Relaxed structures: Pnma Pt2Ge3(100) on P4/mmm FeNi(100)

2 cells of Pt2Ge3(100) on 5 of FeNi(100), with [010] along [001]; the film is strained by +3.0% and +0.7% in the plane and −1.6% along its normal. The learned potential PET-MAD placed the film on the substrate, for up to three pairs of terminations. DFT then relaxed up to 6 Å on each side of the interface, with the rest of the substrate held and the rest of the film rigid, and the same atoms of each slab alone.

The interface (25 Fe, 24 Ge, 25 Ni and 16 Pt atoms), relaxed in r2SCAN+rVV10:
90
Lattice="0 3.5357 0 -12.4897 0 0 0 0 40.32" pbc="T T F"
Ni -9.992 1.768 6.561
Ni -7.494 1.768 6.561
Ni -4.996 1.768 6.561
Ni -2.498 1.768 6.561
Ni 0 1.768 6.561
Fe -11.241 0 7.81
Fe -8.743 0 7.81
Fe -6.245 0 7.81
Fe -3.747 0 7.81
Fe -1.249 0 7.81
Ni -9.992 1.768 9.059
Ni -7.494 1.768 9.059
Ni -4.996 1.768 9.059
Ni -2.498 1.768 9.059
Ni 0 1.768 9.059
Fe -11.241 0 10.307
Fe -8.743 0 10.307
Fe -6.245 0 10.307
Fe -3.747 0 10.307
Fe -1.249 0 10.307
Ni -9.992 1.768 11.556
Ni -7.494 1.768 11.556
Ni -4.996 1.768 11.556
Ni -2.498 1.768 11.556
Ni 0 1.768 11.556
Fe -11.229 0 12.798
Fe -8.735 0 12.805
Fe -6.249 0 12.815
Fe -3.76 0 12.781
Fe -1.244 0 12.753
Ni -12.478 1.768 14.025
Ni -2.503 1.768 13.99
Ni -9.979 1.768 14.08
Ni -7.486 1.768 14.088
Ni -5.011 1.768 14.084
Fe -1.232 0 15.201
Fe -11.215 0 15.294
Fe -8.725 0 15.317
Fe -3.766 0 15.258
Fe -6.255 0 15.38
Ni -2.498 1.768 16.41
Ni -12.43 1.768 16.507
Ni -9.959 1.768 16.627
Ni -7.469 1.768 16.641
Ni -5.046 1.768 16.634
Fe -1.154 0 17.58
Fe -3.817 3.535 17.675
Fe -11.176 0 17.831
Fe -8.71 0 17.789
Fe -6.299 3.535 18.064
Pt -2.447 1.767 18.952
Ge -12.404 1.768 19.146
Ge -4.902 1.767 19.366
Pt -9.923 1.768 19.501
Ge -8.142 0 20.105
Ge -1.876 3.535 20.509
Pt -5.829 3.535 21.005
Pt -11.95 3.535 21.115
Ge -9.616 3.534 22.12
Ge -3.543 3.534 22.186
Ge -6.66 1.768 22.672
Ge -0.358 1.767 22.73
Pt -8.92 1.766 23.8
Pt -2.704 1.767 23.791
Pt -11.423 0 24.007
Pt -5.178 0 24.007
Ge -7.476 3.534 25.034
Ge -1.231 3.534 25.034
Ge -10.743 1.778 25.68
Ge -4.498 1.778 25.68
Pt -8.364 1.758 26.646
Pt -2.12 1.758 26.646
Ge -12.305 1.745 27.635
Ge -6.06 1.745 27.635
Ge -9.184 3.514 28.204
Ge -2.939 3.514 28.204
Pt -11.485 3.519 29.179
Pt -5.24 3.519 29.179
Ge -7.617 3.521 30.168
Ge -1.372 3.521 30.168
Ge -10.602 1.751 30.813
Ge -4.358 1.751 30.813
Pt -8.323 1.752 31.883
Pt -2.078 1.752 31.883
Pt -12.108 3.522 32.035
Pt -5.864 3.522 32.035
Ge -9.737 3.516 33.014
Ge -3.492 3.516 33.014
Ge -6.543 1.75 33.709
Ge -0.298 1.75 33.709

The strained slab of Pnma Pt2Ge3(100) alone (24 Ge and 16 Pt atoms), relaxed in r2SCAN+rVV10:
40
Lattice="0 3.5357 0 -12.4897 0 0 0 0 28" pbc="T T F"
Pt -2.329 1.767 6.558
Ge -12.199 1.767 6.972
Ge -4.646 1.767 7.324
Ge -8.098 0 7.662
Pt -9.79 1.768 7.929
Ge -1.843 3.535 8.052
Pt -5.781 3.535 8.657
Pt -12 3.535 8.84
Ge -9.682 3.533 9.866
Ge -3.489 3.533 9.853
Ge -6.653 1.766 10.379
Ge -0.387 1.766 10.479
Pt -8.928 1.764 11.54
Pt -2.691 1.765 11.502
Pt -11.426 3.534 11.729
Pt -5.181 3.534 11.729
Ge -7.478 3.532 12.756
Ge -1.233 3.532 12.756
Ge -10.746 1.777 13.401
Ge -4.501 1.777 13.401
Pt -8.367 1.757 14.367
Pt -2.122 1.757 14.367
Ge -12.308 1.744 15.357
Ge -6.063 1.744 15.357
Ge -9.186 3.513 15.926
Ge -2.942 3.513 15.926
Pt -11.488 3.517 16.9
Pt -5.243 3.517 16.9
Ge -7.619 3.519 17.889
Ge -1.374 3.519 17.889
Ge -10.605 1.749 18.535
Ge -4.36 1.749 18.535
Pt -8.326 1.75 19.604
Pt -2.081 1.75 19.604
Pt -12.111 3.52 19.756
Pt -5.866 3.52 19.756
Ge -9.74 3.514 20.735
Ge -3.495 3.514 20.735
Ge -6.545 1.749 21.43
Ge -0.3 1.749 21.43

The interface (25 Fe, 24 Ge, 25 Ni and 16 Pt atoms), relaxed in r2SCAN+rVV10:
90
Lattice="0 3.5357 0 -12.4897 0 0 0 0 40.32" pbc="T T F"
Fe -11.241 0 6.599
Fe -8.743 0 6.599
Fe -6.245 0 6.599
Fe -3.747 0 6.599
Fe -1.249 0 6.599
Ni -9.992 1.768 7.848
Ni -7.494 1.768 7.848
Ni -4.996 1.768 7.848
Ni -2.498 1.768 7.848
Ni 0 1.768 7.848
Fe -11.241 0 9.097
Fe -8.743 0 9.097
Fe -6.245 0 9.097
Fe -3.747 0 9.097
Fe -1.249 0 9.097
Ni -9.992 1.768 10.346
Ni -7.494 1.768 10.346
Ni -4.996 1.768 10.346
Ni -2.498 1.768 10.346
Ni 0 1.768 10.346
Fe -11.241 0 11.595
Fe -8.743 0 11.595
Fe -6.245 0 11.595
Fe -3.747 0 11.595
Fe -1.249 0 11.595
Ni -9.991 1.768 12.813
Ni -0.018 1.768 12.833
Ni -7.485 1.768 12.858
Ni -4.991 1.768 12.868
Ni -2.508 1.768 12.892
Fe -11.254 0 14.029
Fe -8.736 0 14.068
Fe -6.234 0 14.118
Fe -3.754 0 14.147
Fe -1.272 0 14.118
Ni -9.986 1.768 15.255
Ni -0.035 1.768 15.306
Ni -7.475 1.768 15.374
Ni -4.99 1.768 15.396
Ni -2.525 1.768 15.471
Fe -11.261 0 16.459
Fe -8.706 0 16.541
Fe -6.228 0 16.69
Fe -1.312 0 16.674
Fe -3.745 0 16.778
Ni -9.974 1.768 17.648
Ni -0.025 1.768 17.736
Ni -7.467 1.768 17.902
Ni -5.038 1.768 17.854
Ni -2.498 1.768 18.138
Pt -11.187 0 19.009
Ge -8.614 0 19.12
Ge -1.177 0 19.332
Pt -6.115 0 19.562
Ge -4.336 1.768 20.027
Ge -10.573 1.768 20.512
Pt -2.069 1.768 21.012
Pt -8.162 1.768 21.079
Ge -5.846 1.767 22.085
Ge -12.263 1.768 22.159
Ge -2.907 0.001 22.645
Ge -9.067 0.001 22.711
Pt -11.42 3.535 23.776
Pt -5.16 3.535 23.776
Pt -7.654 1.769 23.982
Pt -1.41 1.769 23.982
Ge -9.952 1.767 25.009
Ge -3.707 1.767 25.009
Ge -6.975 0.011 25.655
Ge -0.73 0.011 25.655
Pt -10.841 3.527 26.621
Pt -4.596 3.527 26.621
Ge -8.537 3.514 27.61
Ge -2.292 3.514 27.61
Ge -11.66 1.748 28.179
Ge -5.415 1.748 28.179
Pt -7.716 1.752 29.153
Pt -1.472 1.752 29.153
Ge -10.093 1.754 30.142
Ge -3.848 1.754 30.142
Ge -6.834 3.519 30.788
Ge -0.589 3.519 30.788
Pt -10.799 3.521 31.858
Pt -4.555 3.521 31.858
Pt -8.34 1.755 32.009
Pt -2.095 1.755 32.009
Ge -12.213 1.749 32.989
Ge -5.968 1.749 32.989
Ge -9.019 3.519 33.684
Ge -2.774 3.519 33.684

The interface (25 Fe, 24 Ge, 25 Ni and 16 Pt atoms), relaxed in r2SCAN+rVV10:
90
Lattice="0 3.5357 0 -12.4897 0 0 0 0 40.96" pbc="T T F"
Ni -9.992 1.768 6.758
Ni -7.494 1.768 6.758
Ni -4.996 1.768 6.758
Ni -2.498 1.768 6.758
Ni 0 1.768 6.758
Fe -11.241 0 8.007
Fe -8.743 0 8.007
Fe -6.245 0 8.007
Fe -3.747 0 8.007
Fe -1.249 0 8.007
Ni -9.992 1.768 9.256
Ni -7.494 1.768 9.256
Ni -4.996 1.768 9.256
Ni -2.498 1.768 9.256
Ni 0 1.768 9.256
Fe -11.241 0 10.505
Fe -8.743 0 10.505
Fe -6.245 0 10.505
Fe -3.747 0 10.505
Fe -1.249 0 10.505
Ni -9.992 1.768 11.754
Ni -7.494 1.768 11.754
Ni -4.996 1.768 11.754
Ni -2.498 1.768 11.754
Ni 0 1.768 11.754
Fe -3.76 0 12.938
Fe -11.229 0 12.986
Fe -8.74 0 13.016
Fe -6.264 0 13.004
Fe -1.239 0 12.976
Ni -12.479 1.768 14.241
Ni -5.019 1.768 14.223
Ni -2.497 1.768 14.195
Ni -9.981 1.768 14.277
Ni -7.501 1.768 14.294
Fe -3.772 0 15.371
Fe -11.233 0 15.499
Fe -1.237 0 15.458
Fe -8.732 0 15.575
Fe -6.273 0 15.552
Ni -2.519 1.768 16.642
Ni -5.022 1.768 16.714
Ni -9.994 1.768 16.81
Ni -7.482 1.768 16.843
Ni -0.039 1.768 16.751
Fe -3.741 0 17.708
Fe -11.324 0 17.902
Fe -1.406 0 17.96
Fe -8.833 0 18.136
Fe -6.104 0 18.153
Ge -7.484 1.768 19.278
Ge -0.63 1.768 19.281
Ge -4.156 0.001 20.03
Ge -10.379 0.001 20.121
Pt -1.783 3.535 20.919
Pt -8.028 0 21.016
Pt -5.566 1.768 21.104
Pt -11.745 1.768 21.301
Ge -3.239 1.768 22.16
Ge -9.48 1.769 22.308
Ge -6.214 0 22.866
Ge -0.025 0 22.935
Pt -8.57 0.002 23.842
Pt -2.363 0.001 23.81
Ge -10.88 0.006 24.814
Ge -4.635 0.006 24.814
Ge -7.753 1.773 25.376
Ge -1.509 1.773 25.376
Pt -11.697 1.757 26.371
Pt -5.452 1.757 26.371
Ge -9.316 1.734 27.334
Ge -3.071 1.734 27.334
Ge -6.343 3.515 27.983
Ge -0.098 3.515 27.983
Pt -8.64 3.511 29.009
Pt -2.395 3.511 29.009
Pt -11.112 1.756 29.24
Pt -4.867 1.756 29.24
Ge -7.177 1.746 30.238
Ge -0.932 1.746 30.238
Ge -10.441 3.523 30.901
Ge -4.196 3.523 30.901
Pt -8.064 3.519 31.892
Pt -1.819 3.519 31.892
Ge -12.016 3.514 32.847
Ge -5.771 3.514 32.847
Ge -8.817 1.751 33.466
Ge -2.572 1.751 33.466
Pt -11.095 1.747 34.141
Pt -4.85 1.747 34.141

The strained slab of Pnma Pt2Ge3(100) alone (24 Ge and 16 Pt atoms), relaxed in r2SCAN+rVV10:
40
Lattice="0 3.5357 0 -12.4897 0 0 0 0 28" pbc="T T F"
Ge -7.312 1.761 6.525
Ge -1.067 1.761 6.525
Ge -10.356 3.529 7.348
Ge -4.111 3.529 7.348
Pt -7.947 3.529 8.226
Pt -1.702 3.529 8.226
Pt -11.79 1.761 8.403
Pt -5.545 1.761 8.403
Ge -9.47 1.762 9.503
Ge -3.225 1.762 9.503
Ge -6.247 3.529 10.145
Ge -0.002 3.529 10.145
Pt -8.589 3.531 11.125
Pt -2.344 3.531 11.125
Ge -10.872 3.535 12.09
Ge -4.627 3.535 12.09
Ge -7.746 1.767 12.652
Ge -1.501 1.767 12.652
Pt -11.689 1.751 13.647
Pt -5.444 1.751 13.647
Ge -9.308 1.728 14.61
Ge -3.063 1.728 14.61
Ge -6.335 3.509 15.259
Ge -0.09 3.509 15.259
Pt -8.632 3.505 16.285
Pt -2.387 3.505 16.285
Pt -11.104 1.75 16.516
Pt -4.859 1.75 16.516
Ge -7.169 1.74 17.514
Ge -0.924 1.74 17.514
Ge -10.433 3.517 18.177
Ge -4.188 3.517 18.177
Pt -8.056 3.513 19.168
Pt -1.811 3.513 19.168
Ge -12.008 3.508 20.123
Ge -5.763 3.508 20.123
Ge -8.809 1.745 20.742
Ge -2.564 1.745 20.742
Pt -11.087 1.741 21.417
Pt -4.843 1.741 21.417
